Relaxed surfaces of HfCa3As2F4 (P-3m1)

Miller indices refer to the conventional cell with roughly a = 3.9 Å, c = 13.3 Å. A slab's termination, or an adsorbate's site, needn't be the most stable one. Unless it was free, the lattice is the bulk crystal's, which may come from another functional.

A (0001) slab (2 As, 3 Ca, 4 F and 1 Hf atoms), relaxed in r2SCAN with the first 3 atoms held:
10
Lattice="3.8879 0 0 -1.9439 3.367 0 0 0 26.6242" pbc="T T F"
Ca 0 2.245 11.42
As 1.944 1.122 13.335
Hf 0 0 14.869
F 1.944 1.122 7.526
Ca 0 0 8.3
F 0 2.245 9.081
F 0 0 10.617
As 0 2.245 16.405
Ca 1.944 1.122 18.319
F 0 0 19.128

A (01-12) slab (8 As, 12 Ca, 16 F and 4 Hf atoms), relaxed in r2SCAN:
40
Lattice="3.8879 0 0 0 14.7867 0 0 0 26.1409" pbc="T T F"
F 0 7.946 7.632
F 1.944 4.668 8.01
As 0 11.424 8.148
Ca 1.944 9.141 8.155
Ca 0 5.867 8.646
As 0 0.311 8.771
Hf 1.944 13.155 8.751
Ca 1.944 2.565 9.036
F 1.944 7.059 9.289
F 0 3.771 9.692
F 1.944 9.476 10.489
F 0 6.187 10.96
Ca 0 10.69 11.097
As 1.944 12.921 11.316
Hf 0 0.059 11.517
Ca 1.944 7.396 11.591
As 1.944 1.89 11.899
Ca 0 4.108 12.009
F 0 8.599 12.206
F 1.944 5.315 12.668
F 0 11.005 13.473
F 1.944 7.721 13.935
Ca 1.944 12.212 14.132
As 0 14.431 14.242
Ca 0 8.924 14.55
Hf 1.944 1.474 14.624
As 0 3.399 14.824
Ca 1.944 5.63 15.044
F 1.944 10.133 15.181
F 0 6.844 15.652
F 1.944 12.549 16.449
F 0 9.261 16.852
Ca 0 13.755 17.105
As 1.944 1.222 17.37
Hf 0 3.165 17.389
Ca 1.944 10.453 17.495
As 1.944 4.896 17.993
Ca 0 7.179 17.986
F 0 11.652 18.13
F 1.944 8.374 18.509

A (01-13) slab (8 As, 12 Ca, 16 F and 4 Hf atoms), relaxed in r2SCAN with the first 17 atoms held:
40
Lattice="3.8879 0 0 -1.9439 16.5931 0 0 0 25.1059" pbc="T T F"
As 0 0.149 10.543
Hf 1.944 2.05 10.5
As 0 3.95 10.457
F 0 7.468 10.587
Ca 0 14.54 10.819
F 0 10.072 11.418
Ca 1.944 11.371 11.836
F 0 12.67 12.253
Ca 0 8.202 12.852
As 1.944 6 13.128
F 0 15.274 13.084
As 1.944 2.199 13.215
Hf 0 4.099 13.171
F 1.944 9.517 13.258
Ca 1.944 16.59 13.49
F 1.944 12.121 14.089
Ca 0 13.421 14.507
As 1.944 1.786 7.692
Ca 0 3.955 7.651
As 0 14.69 7.732
F 0 11.22 7.823
F 1.944 5.261 7.853
Hf 1.944 16.488 7.992
Ca 1.944 12.489 8.154
F 1.944 8.177 8.785
Ca 0 9.399 9.21
F 1.944 10.694 9.638
Ca 1.944 6.226 10.011
F 1.944 13.256 10.411
F 1.944 14.745 14.877
Ca 1.944 10.255 15.506
F 0 0.78 15.669
Hf 1.944 6.224 15.682
F 0 11.446 15.789
As 0 8.016 15.94
As 0 4.312 15.971
Ca 1.944 2.13 16.132
F 0 14.362 16.73
Ca 1.944 15.583 16.992
F 1.944 0.293 17.534
